Relaxed surfaces of TaMoN (P4/nmm)

Miller indices refer to the conventional cell with roughly a = 3.1 Å, c = 7.8 Å. A slab's termination, or an adsorbate's site, needn't be the most stable one. Unless it was free, the lattice is the bulk crystal's, which may come from another functional.

A (100) slab (12 Mo, 12 N and 12 Ta atoms), relaxed in RPBE:
36
Lattice="6.2114 0 0 0 7.8749 0 0 0 24.2172" pbc="T T F"
N 5.435 6.89 7.525
Mo 5.435 4.709 7.577
Ta 5.435 1.056 7.815
N 0.856 1.014 8.97
N 3.802 1.014 8.97
Mo 0.757 3.257 8.972
Mo 3.901 3.257 8.972
Ta 0.746 6.572 9.061
Ta 3.913 6.572 9.061
Ta 2.329 1.288 10.48
Mo 2.329 4.686 10.544
Mo 5.435 4.691 10.539
Ta 5.435 1.306 10.563
N 2.329 6.887 10.577
N 5.435 6.935 10.583
N 0.776 0.99 12.109
N 3.882 0.99 12.109
Mo 0.776 3.173 12.109
Mo 3.882 3.173 12.109
Ta 0.776 6.582 12.109
Ta 3.882 6.582 12.109
N 2.329 6.935 13.635
N 5.435 6.887 13.64
Ta 2.329 1.306 13.654
Ta 5.435 1.288 13.737
Mo 2.329 4.691 13.678
Mo 5.435 4.686 13.673
N 0.697 1.014 15.247
N 3.962 1.014 15.247
Mo 0.795 3.257 15.245
Mo 3.863 3.257 15.245
Ta 0.807 6.572 15.156
Ta 3.851 6.572 15.156
Ta 2.329 1.056 16.402
Mo 2.329 4.709 16.64
N 2.329 6.89 16.692

A (100) slab with CO added as an adsorbate (1 C, 12 Mo, 12 N, 1 O and 12 Ta atoms), relaxed in RPBE with the first 21 atoms held:
38
Lattice="6.2114 0 0 0 7.8749 0 0 0 24.2172" pbc="T T F"
Mo 5.435 4.709 6.327
N 5.435 6.89 6.275
Ta 5.435 1.056 6.565
N 0.856 1.014 7.72
N 3.802 1.014 7.72
Mo 0.757 3.257 7.722
Mo 3.901 3.257 7.722
Ta 0.746 6.572 7.811
Ta 3.913 6.572 7.811
Ta 2.329 1.288 9.23
Ta 5.435 1.306 9.313
Mo 2.329 4.686 9.294
Mo 5.435 4.691 9.289
N 2.329 6.887 9.327
N 5.435 6.935 9.333
N 0.776 0.99 10.859
N 3.882 0.99 10.859
Mo 0.776 3.173 10.859
Mo 3.882 3.173 10.859
Ta 0.776 6.582 10.859
Ta 3.882 6.582 10.859
Mo 5.435 4.723 12.34
Ta 2.329 1.331 12.384
Mo 2.329 4.696 12.443
N 2.329 6.928 12.356
N 5.435 6.899 12.422
Ta 5.435 1.288 12.481
Ta 0.821 6.514 13.918
Ta 3.837 6.514 13.918
N 0.731 0.993 13.979
N 3.927 0.992 13.979
Mo 0.746 3.276 14.064
Mo 3.912 3.276 14.064
C 5.434 4.759 14.599
Ta 2.329 1.026 15.172
O 5.435 6.039 15.303
Mo 2.329 4.699 15.447
N 2.329 6.847 15.468
